Relaxed point defects in Ag2MgSnS4 (I-42m)

Each is one defect in a periodic cell, named by the atoms that it adds and removes. Nearby atoms may have rearranged, and its site needn't be the most stable one. Unless it was free, the lattice is the bulk crystal's, which may come from another functional.

S in place of one Mg atom (Ag12Mg5S25Sn6, charge -2), loosely relaxed in r2SCAN+rVV10:
48
Lattice="2.813 -8.4391 -5.9504 2.813 8.4391 -5.9504 8.4391 -2.813 5.9504" pbc="T T T"
Ag 8.28 -0.075 -9.156
Ag 5.815 -2.768 -8.991
S 7.11 -4.203 -7.373
S 4.26 -1.5 -7.352
S 9.685 -1.334 -7.434
S 7.052 1.31 -7.385
S 4.248 4.267 -7.391
Sn 5.685 -5.659 -6.049
Sn 11.406 -0.359 -5.977
Sn 5.623 -0.037 -5.989
Mg 8.457 -2.785 -5.924
Sn 5.576 5.659 -5.92
S 12.691 -2.561 -5.819
S 4.098 7.068 -4.772
S 9.935 1.306 -4.72
S 7.005 4.147 -4.657
S 4.394 -4.178 -4.603
S 4.233 1.39 -4.626
S 7.04 -6.988 -4.521
S 9.843 -4.265 -4.525
S 7.032 -1.343 -4.52
S 12.488 -1.07 -3.91
Ag 11.211 2.712 -3.092
Ag 8.521 0.17 -3.026
Ag 5.649 2.772 -3.002
Ag 8.179 5.615 -3.005
Ag 8.525 -5.731 -2.893
Ag 3.129 -5.417 -2.885
Ag 5.704 -2.794 -2.915
Ag 2.881 0.091 -2.917
Ag 11.144 -2.918 -2.802
S 9.74 4.171 -1.613
S 7.11 -4.225 -1.383
S 4.238 -1.443 -1.375
S 9.72 -1.4 -1.355
S 1.471 1.407 -1.368
S 7.014 1.372 -1.374
S 9.881 -7.186 -1.347
Mg 11.236 0.041 -0.057
Sn 8.437 2.87 -0.073
Mg 5.671 -5.711 -0.046
Mg 11.229 -5.693 0.033
Sn 8.413 -2.814 0.093
Mg 5.62 -0.034 0.073
S 9.84 1.493 1.35
S 9.883 -4.178 1.441
S 7.035 -1.44 1.521
Ag 8.629 0.006 2.975

S in place of one Mg atom (Ag12Mg5S25Sn6, charge +1, atomic moments summing to 0.7 μB), relaxed in r2SCAN+rVV10:
48
Lattice="2.813 -8.4391 -5.9504 2.813 8.4391 -5.9504 8.4391 -2.813 5.9504" pbc="T T T"
Ag 5.853 -2.823 -9.018
Ag 5.494 2.705 -8.993
S 4.338 -1.501 -7.363
S 9.825 -1.36 -7.353
S 6.996 1.387 -7.415
S 4.203 4.229 -7.399
S 7.079 -4.196 -7.308
Sn 5.666 -5.672 -6.022
Sn 5.642 -0.01 -5.979
Sn 5.687 5.541 -5.956
Mg 2.828 -2.829 -5.946
Mg 8.443 -2.778 -5.885
S 13.422 -2.762 -5.832
S 7.031 -7.047 -4.561
S 4.161 -4.393 -4.598
S 12.29 -1.534 -4.589
S 4.269 1.412 -4.592
S 4.403 6.964 -4.594
S 6.991 -1.373 -4.51
S 9.888 1.516 -4.482
S 7.079 4.151 -4.537
S 9.821 -4.227 -4.444
Ag 5.53 -2.913 -3.104
Ag 2.998 -0.114 -3.063
Ag 5.615 -8.444 -3.012
Ag 8.33 -5.633 -2.966
Ag 8.411 0.057 -3.024
Ag 5.588 2.839 -2.967
Ag 11.159 -2.975 -2.703
S 9.834 -7.036 -1.457
S 1.657 1.333 -1.545
S 7.021 -4.158 -1.429
S 4.27 -1.511 -1.43
S 9.785 -1.363 -1.406
S 7.05 1.453 -1.405
S 9.589 4.461 -1.239
Sn 8.321 -8.284 -0.08
Mg 5.63 -5.641 -0.053
Sn 8.426 -2.794 -0.005
Mg 5.633 -0.029 -0.019
Mg 11.229 0.027 0.014
Sn 8.34 2.752 0.149
S 9.817 -4.201 1.388
S 7.143 -1.332 1.425
S 9.842 1.454 1.477
Ag 5.53 -2.629 2.793
Ag 8.438 -5.425 3.136
Ag 8.591 -0.043 3.144

S in place of one Mg atom (Ag12Mg5S25Sn6, charge -1, atomic moments summing to 0.7 μB), relaxed in r2SCAN+rVV10:
48
Lattice="2.813 -8.4391 -5.9504 2.813 8.4391 -5.9504 8.4391 -2.813 5.9504" pbc="T T T"
Ag 5.826 -2.886 -9.072
S 9.833 -1.444 -7.416
S 7.112 1.245 -7.387
S 7.041 -4.25 -7.341
S 4.354 -1.552 -7.345
S 4.212 4.267 -7.349
Sn 5.602 -5.71 -6.041
Sn 5.657 -0.055 -5.963
Mg 8.435 -2.813 -5.945
Sn 5.566 5.679 -5.9
S 13.159 -1.834 -5.622
S 9.87 1.373 -4.691
S 4.15 7.097 -4.679
S 4.188 -4.338 -4.6
S 9.959 -4.198 -4.616
S 4.27 1.37 -4.599
S 6.988 4.181 -4.615
S 7.045 -6.965 -4.544
S 7.012 -1.422 -4.5
S 12.272 -1.094 -3.883
Ag 5.668 -8.584 -3.157
Ag 11.183 2.744 -3.066
Ag 8.481 -5.496 -3.039
Ag 5.512 -2.875 -3.028
Ag 2.884 -0.014 -2.994
Ag 8.481 0.086 -3.049
Ag 5.648 2.798 -2.968
Ag 8.409 5.43 -2.954
Ag 3.01 -5.535 -2.741
Ag 11.128 -3.076 -2.695
S 9.805 -7.007 -1.468
S 1.457 1.365 -1.489
S 9.908 4.152 -1.455
S 7.037 -4.174 -1.433
S 4.22 -1.451 -1.383
S 9.763 -1.416 -1.379
S 7.044 1.371 -1.401
Sn 8.501 -8.537 -0.113
Mg 5.615 -5.639 -0.066
Sn 8.509 2.813 -0.099
Mg 11.232 -5.658 -0.009
Sn 8.388 -2.811 0.041
Mg 5.621 -0.02 0.036
Mg 11.245 0.004 0
S 9.837 -4.203 1.386
S 9.809 1.414 1.39
S 7.011 -1.454 1.476
Ag 8.487 -0.001 3.006

S in place of one Sn atom (Ag12Mg6S25Sn5, charge +2), loosely relaxed in r2SCAN+rVV10:
48
Lattice="2.813 -8.4391 -5.9504 2.813 8.4391 -5.9504 8.4391 -2.813 5.9504" pbc="T T T"
Ag 5.56 -2.675 -8.823
Ag 8.2 0.111 -8.788
S 6.997 -4.256 -7.377
S 9.814 -1.324 -7.409
S 4.251 4.221 -7.371
S 4.319 -1.174 -7.284
S 6.666 1.309 -7.258
Mg 8.474 -2.827 -6.001
Mg 2.832 2.783 -5.983
Sn 5.644 -5.682 -5.95
Mg 2.857 -2.802 -5.917
S 5.651 -0.027 -5.915
Mg 8.392 2.789 -5.95
Sn 5.61 5.644 -5.944
S 12.648 -1.396 -4.607
S 6.916 -1.226 -4.628
S 4.549 1.149 -4.643
S 9.851 1.372 -4.578
S 6.961 4.202 -4.553
S 6.941 -7.063 -4.454
S 9.888 -4.255 -4.533
S 4.318 -4.227 -4.527
S 4.213 7.027 -4.548
Ag 2.772 -5.563 -3.066
Ag 8.445 -5.661 -2.988
Ag 11.255 -2.786 -2.997
Ag 5.709 -2.726 -2.995
Ag 2.897 -0.015 -3.041
Ag 8.439 0.007 -2.98
Ag 11.255 2.791 -2.99
Ag 8.364 5.599 -2.975
Ag 5.685 2.798 -2.907
S 1.486 1.403 -1.476
S 9.889 -7.026 -1.413
S 7.017 -4.224 -1.442
S 9.806 -1.454 -1.408
S 4.225 -1.43 -1.382
S 9.801 4.18 -1.448
S 7.051 1.367 -1.34
Sn 8.455 -8.422 -0.057
Sn 8.393 -2.844 0.012
Sn 8.487 2.786 0.016
Mg 5.603 -0.028 0.103
S 9.841 -4.193 1.407
S 9.923 1.435 1.448
S 7.055 -1.465 1.46
Ag 8.465 0.001 2.945
Mg 8.455 -2.825 5.87

Ag in place of one S atom (Ag13Mg6S23Sn6, charge +1), loosely relaxed in r2SCAN+rVV10:
48
Lattice="2.813 -8.4391 -5.9504 2.813 8.4391 -5.9504 8.4391 -2.813 5.9504" pbc="T T T"
Ag 5.576 -2.928 -8.853
S 7.056 -4.329 -7.396
S 4.254 -1.426 -7.385
S 9.743 -1.346 -7.326
S 4.267 4.247 -7.234
Ag 6.134 2.576 -6.467
Sn 5.819 -0.002 -6.149
Sn 5.62 -5.628 -5.967
Mg 8.402 -2.894 -5.935
Mg 2.865 -2.792 -5.949
Mg 14.017 -2.791 -5.938
Mg 2.788 2.733 -5.839
S 9.948 -4.212 -4.593
S 6.953 -1.51 -4.592
S 4.166 1.174 -4.6
S 6.962 4.264 -4.556
S 7.082 -6.918 -4.53
S 4.295 -4.207 -4.522
S 12.558 -1.424 -4.526
S 9.837 1.272 -4.473
S 4.129 7.023 -4.468
Ag 5.898 -8.622 -3.242
Ag 2.522 -5.318 -3.228
Ag 5.506 2.618 -3.104
Ag 8.593 -5.558 -2.98
Ag 8.26 -0.135 -3.005
Ag 11.279 2.738 -3.012
Ag 11.223 -2.855 -2.878
Ag 5.609 -2.772 -2.881
Ag 2.668 0.023 -2.929
Ag 8.425 5.688 -2.846
S 7.057 1.447 -1.457
S 9.84 -7.054 -1.379
S 7.123 -4.177 -1.431
S 9.812 -1.37 -1.413
S 4.19 -1.326 -1.4
S 1.351 1.456 -1.373
S 9.884 4.169 -1.446
Sn 8.43 -8.441 -0.021
Sn 8.489 -2.777 0.003
Sn 2.812 -2.623 0.045
Mg 5.675 0.067 0.003
Sn 8.467 2.789 -0.039
Mg 5.98 -5.394 0.269
S 9.816 -4.23 1.4
S 6.996 -1.479 1.398
S 9.804 1.404 1.411
Ag 8.36 -0.012 2.928

Ag in place of one S atom (Ag13Mg6S23Sn6, charge -1), relaxed in r2SCAN+rVV10:
48
Lattice="2.813 -8.4391 -5.9504 2.813 8.4391 -5.9504 8.4391 -2.813 5.9504" pbc="T T T"
S 6.995 -0.763 -10.101
Ag 5.789 -2.681 -9.074
Ag 7.533 0.693 -8.176
S 9.613 -1.175 -7.555
S 4.254 3.833 -7.581
S 7.06 -4.285 -7.469
S 4.252 -1.47 -7.345
Ag 6.272 2.657 -6.543
Mg 8.462 -2.82 -6.076
Sn 5.786 -0.01 -6.096
Mg 2.84 -8.395 -5.952
Sn 5.686 -5.637 -5.998
Mg 2.851 2.696 -5.979
Mg 2.822 -2.808 -5.917
Sn 5.321 5.746 -5.762
S 9.931 -4.212 -4.65
S 12.425 -1.538 -4.708
S 4.302 -4.246 -4.568
S 6.984 -1.545 -4.602
S 4.221 1.212 -4.582
S 7.133 4.12 -4.586
S 9.903 1.242 -4.492
S 6.875 -7.042 -4.442
Ag 2.821 -5.842 -3.377
Ag 8.542 -5.706 -3.171
Ag 5.689 2.656 -3.076
Ag 8.25 -0.065 -3.034
Ag 11.374 2.696 -2.964
Ag 11.233 -2.894 -2.864
Ag 5.574 -2.812 -2.861
Ag 2.886 -0.103 -2.843
Ag 8.351 5.674 -2.832
S 7.207 -4.226 -1.47
S 1.421 1.47 -1.459
S 9.915 4.156 -1.469
S 9.83 -7.039 -1.411
S 9.769 -1.411 -1.431
S 4.238 -1.463 -1.27
S 7.042 1.367 -1.328
Sn 8.365 -8.485 -0.139
Sn 8.462 -2.786 0.02
Sn 8.515 2.782 -0.043
Mg 5.561 0.002 0.113
Mg 6.079 -5.454 0.23
S 9.835 -4.187 1.44
S 9.951 1.446 1.372
S 7.038 -1.467 1.469
Ag 8.47 0.074 2.899

Ag in place of one S atom (Ag13Mg6S23Sn6, charge -3), relaxed in r2SCAN+rVV10:
48
Lattice="2.813 -8.4391 -5.9504 2.813 8.4391 -5.9504 8.4391 -2.813 5.9504" pbc="T T T"
Mg 5.706 0.042 -11.759
S 7.045 -0.744 -9.965
Ag 5.747 -2.647 -9.022
Ag 7.709 0.93 -8.126
S 4.217 3.953 -7.57
S 7.078 -4.308 -7.527
S 3.966 -1.698 -7.457
S 9.554 -1.175 -7.484
Ag 6.213 2.672 -6.632
Sn 5.735 -0.216 -6.267
Sn 5.698 -5.634 -6.035
Mg 8.404 -2.847 -6.046
Sn 11.134 -0.1 -6.006
Mg 2.892 2.727 -5.982
Sn 5.4 5.625 -5.584
S 9.894 -4.242 -4.668
S 6.961 -7.042 -4.556
S 4.324 -4.216 -4.637
S 12.452 -1.523 -4.6
S 4.263 1.239 -4.635
S 6.995 -1.646 -4.509
S 9.927 1.352 -4.509
S 7.383 4.141 -4.534
Ag 2.916 -5.817 -3.36
Ag 5.759 2.727 -3.241
Ag 8.505 -5.694 -3.104
Ag 8.305 -0.045 -3.136
Ag 2.973 -0.032 -2.87
Ag 11.155 -2.851 -2.84
Ag 5.527 -2.839 -2.808
Ag 8.323 5.717 -2.749
S 7.246 -4.188 -1.46
S 9.768 -7.147 -1.397
S 9.762 -1.339 -1.403
S 1.398 1.436 -1.427
S 7.07 1.389 -1.401
S 9.926 4.24 -1.375
S 4.163 -1.495 -1.235
Mg 5.927 -5.674 -0.115
Mg 11.127 -5.721 0.049
Sn 8.477 -2.777 0.041
Mg 5.599 -0.024 0.01
Sn 8.51 2.78 -0.047
S 9.956 1.447 1.363
S 9.864 -4.166 1.473
S 7.032 -1.433 1.464
Ag 8.491 0.069 2.899
Ag 8.501 -5.632 3.022

Ag in place of one S atom (Ag13Mg6S23Sn6, charge -2, atomic moments summing to 0.6 μB), relaxed in r2SCAN+rVV10:
48
Lattice="2.813 -8.4391 -5.9504 2.813 8.4391 -5.9504 8.4391 -2.813 5.9504" pbc="T T T"
S 7.044 -0.735 -9.995
Ag 5.768 -2.647 -9.047
Ag 7.617 0.809 -8.09
S 4.233 3.896 -7.566
S 7.073 -4.294 -7.515
S 9.594 -1.164 -7.513
S 4.122 -1.566 -7.374
Ag 6.208 2.654 -6.552
Mg 8.424 -2.824 -6.07
Sn 5.727 -0.093 -6.135
Sn 5.707 -5.639 -6.026
Sn 11.173 -0.074 -6.035
Mg 2.855 2.719 -5.978
Mg 2.881 -8.396 -5.845
Sn 5.38 5.683 -5.654
S 9.909 -4.217 -4.665
S 4.321 -4.243 -4.608
S 6.969 -1.592 -4.557
S 12.449 -1.524 -4.628
S 4.191 1.217 -4.573
S 7.299 4.116 -4.585
S 6.948 -7.047 -4.53
S 9.927 1.316 -4.51
Ag 2.889 -5.828 -3.341
Ag 5.729 2.705 -3.209
Ag 8.536 -5.711 -3.138
Ag 8.296 -0.051 -3.111
Ag 11.337 2.761 -2.924
Ag 11.176 -2.879 -2.847
Ag 5.542 -2.848 -2.836
Ag 2.877 -0.087 -2.825
Ag 8.335 5.697 -2.801
S 7.242 -4.204 -1.494
S 9.812 -7.103 -1.409
S 9.755 -1.376 -1.413
S 7.067 1.393 -1.395
S 1.394 1.46 -1.429
S 9.928 4.22 -1.411
S 4.204 -1.488 -1.26
Mg 5.975 -5.637 -0.055
Sn 8.509 2.795 -0.056
Mg 11.198 -5.68 0.041
Sn 8.46 -2.795 0.029
Mg 5.599 -0.007 0.028
S 9.947 1.469 1.369
S 9.841 -4.19 1.45
S 7.029 -1.454 1.455
Ag 8.484 0.06 2.877

Ag in place of one Mg atom (Ag13Mg5S24Sn6, charge -1), relaxed in r2SCAN+rVV10:
48
Lattice="2.813 -8.4391 -5.9504 2.813 8.4391 -5.9504 8.4391 -2.813 5.9504" pbc="T T T"
Ag 5.642 -2.844 -8.932
Ag 8.448 -0.034 -8.919
S 4.228 -1.401 -7.369
S 7.012 1.383 -7.379
S 4.23 4.239 -7.352
S 7.048 -4.22 -7.343
S 9.876 -1.386 -7.334
Sn 5.63 -5.643 -5.991
Sn 5.626 -0.007 -5.978
Mg 2.813 -2.825 -5.947
Mg 8.46 -2.808 -5.934
Sn 11.271 -0.018 -5.905
Sn 5.604 5.619 -5.916
S 9.872 -4.256 -4.552
S 4.269 -4.231 -4.563
S 7.013 -1.378 -4.55
S 4.25 1.388 -4.57
S 9.849 1.402 -4.56
S 7.028 4.205 -4.568
S 7.004 -7.01 -4.538
S 12.618 -1.348 -4.472
S 4.277 6.973 -4.491
Ag 2.821 -5.577 -2.983
Ag 8.453 -5.644 -2.981
Ag 5.624 -2.805 -2.97
Ag 11.229 -2.797 -2.977
Ag 2.832 0.024 -2.976
Ag 8.445 0.022 -2.979
Ag 5.631 2.817 -2.976
Ag 11.231 2.811 -2.972
Ag 8.404 5.617 -2.985
S 1.456 1.455 -1.451
S 9.773 4.168 -1.463
S 9.822 -7.057 -1.388
S 7.059 -4.203 -1.411
S 4.189 -1.443 -1.392
S 9.806 -1.427 -1.39
S 7 1.375 -1.398
Sn 8.429 2.808 -0.057
Mg 5.625 -5.639 -0.023
Sn 8.429 -2.82 0.021
Mg 5.594 -0.025 0.03
Mg 11.244 0.008 -0.003
Ag 11.239 5.608 0.005
S 9.835 -4.202 1.412
S 7.052 -1.427 1.428
S 9.814 1.437 1.377
Ag 8.472 0.025 2.975

Ag in place of one Sn atom (Ag13Mg6S24Sn5, charge -3), relaxed in r2SCAN+rVV10:
48
Lattice="2.813 -8.4391 -5.9504 2.813 8.4391 -5.9504 8.4391 -2.813 5.9504" pbc="T T T"
Mg 5.613 0.002 -11.78
Ag 5.586 -2.803 -8.891
Ag 5.682 2.775 -8.896
S 7.03 -4.238 -7.353
S 4.136 -1.475 -7.443
S 9.853 -1.409 -7.376
S 7.085 1.46 -7.386
S 4.223 4.235 -7.353
Sn 5.619 -5.591 -5.956
Ag 5.605 -0.046 -5.987
Sn 11.209 -0.011 -5.952
Mg 8.401 2.764 -5.977
Mg 8.38 -2.771 -5.904
Mg 2.874 2.76 -5.88
Sn 5.638 5.596 -5.95
S 7.038 -7.032 -4.619
S 4.209 -4.231 -4.566
S 9.851 -4.244 -4.587
S 7.064 -1.475 -4.5
S 12.584 -1.367 -4.505
S 4.186 1.432 -4.498
S 9.881 1.41 -4.527
S 7.054 4.255 -4.522
S 4.269 6.981 -4.516
Ag 5.58 -8.367 -2.957
Ag 8.419 -5.615 -3.002
Ag 5.695 -2.83 -2.993
Ag 8.412 -0.065 -3.047
Ag 2.835 0.08 -2.982
Ag 5.571 2.783 -3.023
Ag 11.223 -2.85 -2.926
S 7.081 1.436 -1.465
S 9.79 -7.064 -1.401
S 4.186 -1.458 -1.438
S 9.831 -1.377 -1.38
S 9.844 4.235 -1.358
S 7.075 -4.219 -1.348
S 1.377 1.405 -1.335
Mg 11.28 -5.586 -0.064
Mg 5.639 -0.003 -0.1
Sn 8.489 -2.813 -0.008
Sn 8.426 2.8 -0.002
S 9.838 -4.209 1.425
S 7.071 -1.389 1.366
S 9.827 1.421 1.369
Ag 8.441 -5.601 3
Ag 5.671 -2.775 2.966
Ag 8.465 0.026 2.992

Ag in place of one Sn atom (Ag13Mg6S24Sn5, charge -2, atomic moments summing to 0.8 μB), relaxed in r2SCAN+rVV10:
48
Lattice="2.813 -8.4391 -5.9504 2.813 8.4391 -5.9504 8.4391 -2.813 5.9504" pbc="T T T"
Mg 5.62 0.001 -11.804
Ag 5.575 -2.786 -8.901
S 7.011 -4.217 -7.373
S 4.13 -1.463 -7.444
S 9.849 -1.389 -7.373
S 7.076 1.439 -7.374
S 4.244 4.222 -7.355
Sn 5.618 -5.597 -5.963
Ag 5.585 -0.056 -6.009
Mg 8.405 2.767 -5.967
Mg 8.362 -2.736 -5.918
Sn 11.218 -0.009 -5.94
Mg 2.904 2.74 -5.893
Sn 5.639 5.595 -5.939
S 7.044 -7.017 -4.622
S 4.229 -4.22 -4.569
S 9.833 -4.233 -4.602
S 7.011 -1.414 -4.497
S 12.604 -1.372 -4.506
S 4.231 1.377 -4.487
S 9.87 1.394 -4.516
S 7.04 4.243 -4.512
S 4.272 6.994 -4.515
Ag 5.604 -8.349 -2.962
Ag 2.893 -5.667 -2.955
Ag 8.434 -5.622 -2.998
Ag 5.697 -2.824 -2.975
Ag 8.42 -0.095 -3.009
Ag 2.826 0.078 -2.965
Ag 5.546 2.782 -2.99
Ag 11.211 -2.855 -2.948
Ag 11.259 2.819 -2.949
S 7.089 1.444 -1.464
S 9.792 -7.067 -1.398
S 7.071 -4.221 -1.364
S 4.181 -1.458 -1.43
S 9.844 -1.406 -1.382
S 1.381 1.416 -1.359
S 9.848 4.232 -1.374
Mg 11.263 -5.595 -0.053
Mg 5.642 -0.002 -0.093
Sn 8.471 -2.82 0.002
Sn 8.438 2.81 -0.007
S 9.834 -4.205 1.426
S 7.066 -1.392 1.372
S 9.844 1.412 1.363
Ag 5.656 -2.774 2.972
Ag 8.457 0.037 2.983

Mg in place of one S atom (Ag12Mg7S23Sn6, charge +2), loosely relaxed in r2SCAN+rVV10:
48
Lattice="2.813 -8.4391 -5.9504 2.813 8.4391 -5.9504 8.4391 -2.813 5.9504" pbc="T T T"
Ag 5.509 -2.952 -8.956
S 6.982 -4.298 -7.416
S 4.198 -1.49 -7.426
S 9.685 -1.303 -7.367
S 4.433 4.142 -7.214
Sn 5.934 -0.127 -6.376
Sn 5.587 -5.624 -5.96
Mg 8.394 -2.911 -5.97
Mg 13.96 -2.782 -6.006
Mg 2.854 -2.827 -5.931
Mg 5.901 2.614 -5.913
S 4.245 1.254 -4.767
S 9.933 -4.224 -4.637
S 6.889 -1.581 -4.632
S 12.465 -1.399 -4.633
S 7.077 -6.919 -4.543
S 4.324 -4.176 -4.492
S 9.766 1.399 -4.494
S 6.885 4.274 -4.467
S 4.058 6.998 -4.528
Ag 2.392 -5.234 -3.451
Ag 5.84 -8.647 -3.355
Ag 8.248 -0.139 -3.187
Ag 8.569 -5.532 -2.994
Ag 11.277 -2.872 -2.952
Ag 2.827 0.161 -2.942
Ag 5.728 -2.865 -2.782
Ag 5.327 2.414 -2.839
Ag 8.527 5.72 -2.623
S 9.872 -1.298 -1.559
S 7.081 1.311 -1.455
S 9.929 4.019 -1.486
S 9.824 -7.043 -1.405
S 4.241 -1.334 -1.439
S 1.348 1.449 -1.398
S 7.18 -4.236 -1.295
Sn 8.325 -8.341 -0.063
Sn 8.649 -2.728 -0.116
Sn 2.841 -2.56 0.036
Sn 8.421 2.735 -0.048
Mg 5.674 0.015 0.053
Mg 11.143 -0.013 0.054
Mg 6.426 -4.707 0.951
S 9.901 -4.143 1.422
S 6.975 -1.682 1.352
S 9.684 1.31 1.431
Ag 8.64 -5.8 2.885
Ag 8.198 -0.145 2.93

Mg in place of one S atom (Ag12Mg7S23Sn6, charge -2), loosely relaxed in r2SCAN+rVV10:
48
Lattice="2.813 -8.4391 -5.9504 2.813 8.4391 -5.9504 8.4391 -2.813 5.9504" pbc="T T T"
S 7.011 -0.622 -9.89
Ag 5.711 -2.581 -9.111
Ag 7.611 0.917 -7.872
S 7.021 -4.246 -7.537
S 3.885 -1.775 -7.479
S 9.565 -1.204 -7.456
S 4.295 3.981 -7.444
Sn 5.734 -0.488 -6.332
Mg 5.925 2.594 -6.193
Sn 5.697 -5.659 -6.061
Mg 8.42 -2.878 -6.028
Sn 11.135 -0.108 -5.968
Mg 2.866 -8.321 -5.78
Sn 5.413 5.887 -5.634
S 4.367 1.299 -4.775
S 4.3 -4.259 -4.673
S 9.93 -4.241 -4.664
S 7.247 4.074 -4.689
S 6.989 -7.066 -4.619
S 6.963 -1.735 -4.479
S 12.554 -1.359 -4.498
S 9.935 1.417 -4.52
Ag 8.349 -0.082 -3.271
Ag 8.546 -5.766 -3.166
Ag 5.727 2.766 -3.057
Ag 3.108 -5.702 -3.029
Ag 11.24 -2.817 -2.898
Ag 3.013 0.047 -2.94
Ag 5.483 -2.989 -2.798
Ag 8.26 5.668 -2.837
S 7.318 -4.202 -1.522
S 1.408 1.42 -1.469
S 7.164 1.374 -1.456
S 9.74 -7.194 -1.42
S 9.746 -1.374 -1.446
S 9.933 4.291 -1.387
S 4.242 -1.428 -1.345
Mg 5.964 -5.672 -0.227
Mg 11.218 -0.077 -0.054
Sn 8.53 2.809 -0.073
Sn 8.488 -2.802 0.026
Mg 5.665 0.008 -0.046
Mg 11.062 -5.788 0.057
S 7.007 -1.484 1.427
S 9.929 1.452 1.365
S 9.89 -4.151 1.48
Ag 8.456 0.025 2.867
Ag 8.547 -5.634 3.065

Mg in place of one S atom (Ag12Mg7S23Sn6, charge -4), relaxed in r2SCAN+rVV10:
48
Lattice="2.813 -8.4391 -5.9504 2.813 8.4391 -5.9504 8.4391 -2.813 5.9504" pbc="T T T"
S 6.763 -0.723 -9.884
Mg 6.447 1.538 -8.903
Ag 5.826 -2.71 -8.664
S 9.977 -1.483 -7.493
S 3.942 -1.439 -7.397
S 6.871 -4.469 -7.242
S 4.121 4.241 -6.858
Sn 5.411 0.328 -6.334
Mg 8.291 -2.82 -6.188
Sn 5.463 -6.065 -5.563
Mg 2.685 2.73 -5.629
Sn 5.751 5.587 -5.178
S 7.023 -1.127 -4.961
S 9.804 -4.121 -4.666
S 9.883 1.411 -4.724
S 7.3 3.575 -4.667
S 7.549 -7.277 -4.585
S 4.243 -3.745 -4.468
S 12.738 -1.31 -4.51
S 4.07 1.192 -4.387
Ag 8.502 -0.123 -3.161
Ag 8.434 5.264 -3.177
Ag 5.848 -2.253 -3.09
Ag 8.531 -5.635 -2.967
Ag 11.223 -2.71 -3.047
Ag 5.515 2.827 -2.975
Ag 2.883 -0.472 -2.858
Ag 11.207 2.461 -2.811
Ag 2.799 -4.206 -2.708
Ag 6.092 -7.715 -2.493
S 7.122 -4.067 -1.604
S 1.356 1.06 -1.529
S 7.139 1.334 -1.497
S 9.918 -7.166 -1.449
S 9.806 4.095 -1.356
S 9.82 -1.342 -1.333
S 4.235 -1.733 -1.192
Mg 5.714 -5.855 -0.579
Mg 5.783 -0.23 -0.175
Sn 8.471 -8.49 -0.057
Mg 11.124 -5.623 0.007
Sn 8.461 -2.885 -0.011
Sn 8.345 2.755 0.026
Mg 11.215 5.542 0.04
S 9.657 -4.362 1.445
S 7.086 -1.533 1.411
S 9.783 1.571 1.572
Ag 8.608 -0.177 2.946

Mg in place of one S atom (Ag12Mg7S23Sn6, charge +1, atomic moments summing to 0.7 μB), loosely relaxed in r2SCAN+rVV10:
48
Lattice="2.813 -8.4391 -5.9504 2.813 8.4391 -5.9504 8.4391 -2.813 5.9504" pbc="T T T"
S 6.681 -1.272 -10.333
Ag 5.498 -2.969 -8.914
S 6.996 -4.322 -7.422
S 4.143 -1.508 -7.388
S 9.691 -1.295 -7.402
S 4.405 4.144 -7.212
Sn 5.904 -0.116 -6.419
Sn 5.61 -5.651 -5.961
Mg 8.406 -2.902 -6.002
Mg 13.945 -2.751 -6.006
Mg 2.847 -2.848 -5.874
Mg 5.886 2.67 -5.931
S 4.252 1.263 -4.798
S 9.934 -4.228 -4.654
S 6.893 -1.571 -4.683
S 12.459 -1.4 -4.633
S 7.1 -6.941 -4.54
S 4.335 -4.227 -4.478
S 9.786 1.366 -4.496
S 6.975 4.131 -4.399
Ag 2.404 -5.268 -3.392
Ag 5.752 -8.584 -3.329
Ag 8.21 -0.123 -3.2
Ag 8.586 -5.545 -2.996
Ag 11.277 -2.878 -2.955
Ag 2.856 0.16 -2.953
Ag 5.4 2.436 -2.883
Ag 5.723 -2.84 -2.809
Ag 8.448 5.641 -2.667
S 9.84 -1.316 -1.577
S 4.317 -1.263 -1.509
S 9.945 4.038 -1.487
S 9.841 -7.046 -1.394
S 7.107 1.32 -1.432
S 1.356 1.452 -1.411
S 7.181 -4.242 -1.318
Sn 8.332 -8.361 -0.072
Sn 8.634 -2.738 -0.113
Mg 5.693 -0.002 0.029
Mg 11.158 -0.017 -0.009
Sn 8.462 2.744 -0.05
Sn 2.847 -2.433 0.158
Mg 6.43 -4.772 0.919
S 9.883 -4.142 1.438
S 6.981 -1.686 1.363
S 9.714 1.296 1.416
Ag 8.646 -5.827 2.905
Ag 8.21 -0.134 2.919

Mg in place of one S atom (Ag12Mg7S23Sn6, charge -1, atomic moments summing to 0.5 μB), loosely relaxed in r2SCAN+rVV10:
48
Lattice="2.813 -8.4391 -5.9504 2.813 8.4391 -5.9504 8.4391 -2.813 5.9504" pbc="T T T"
S 7.038 -0.6 -9.939
Ag 5.751 -2.561 -9.148
Ag 7.549 0.854 -7.896
S 7.017 -4.224 -7.526
S 9.583 -1.18 -7.491
S 4.278 3.91 -7.476
S 4.057 -1.664 -7.387
Sn 5.76 -0.345 -6.191
Mg 5.869 2.652 -6.166
Mg 8.446 -2.861 -6.052
Sn 5.712 -5.655 -6.048
Sn 11.161 -0.082 -6.02
Mg 2.87 -8.329 -5.842
Sn 5.385 5.961 -5.721
S 9.936 -4.235 -4.664
S 4.351 1.306 -4.721
S 7.181 4.114 -4.715
S 6.985 -7.067 -4.593
S 4.299 -4.315 -4.6
S 12.482 -1.453 -4.58
S 6.944 -1.714 -4.504
S 9.934 1.346 -4.496
Ag 8.576 -5.78 -3.185
Ag 8.326 -0.111 -3.209
Ag 2.934 -5.814 -3.141
Ag 5.74 2.79 -3.016
Ag 11.229 -2.879 -2.88
Ag 2.928 0.022 -2.921
Ag 5.5 -3.001 -2.787
Ag 8.305 5.685 -2.835
S 7.29 -4.259 -1.52
S 1.41 1.459 -1.474
S 9.797 -7.145 -1.418
S 4.274 -1.399 -1.37
S 9.736 -1.43 -1.448
S 7.168 1.381 -1.448
S 9.947 4.26 -1.426
Mg 5.991 -5.633 -0.079
Mg 11.176 -0.097 -0.056
Sn 8.542 2.818 -0.075
Sn 8.464 -2.837 0.023
Mg 5.674 0.026 -0.027
Mg 11.158 -5.761 0.069
S 7.011 -1.493 1.423
S 9.943 1.474 1.375
S 9.886 -4.175 1.463
Ag 8.454 0.033 2.84
Ag 8.558 -5.669 3.044
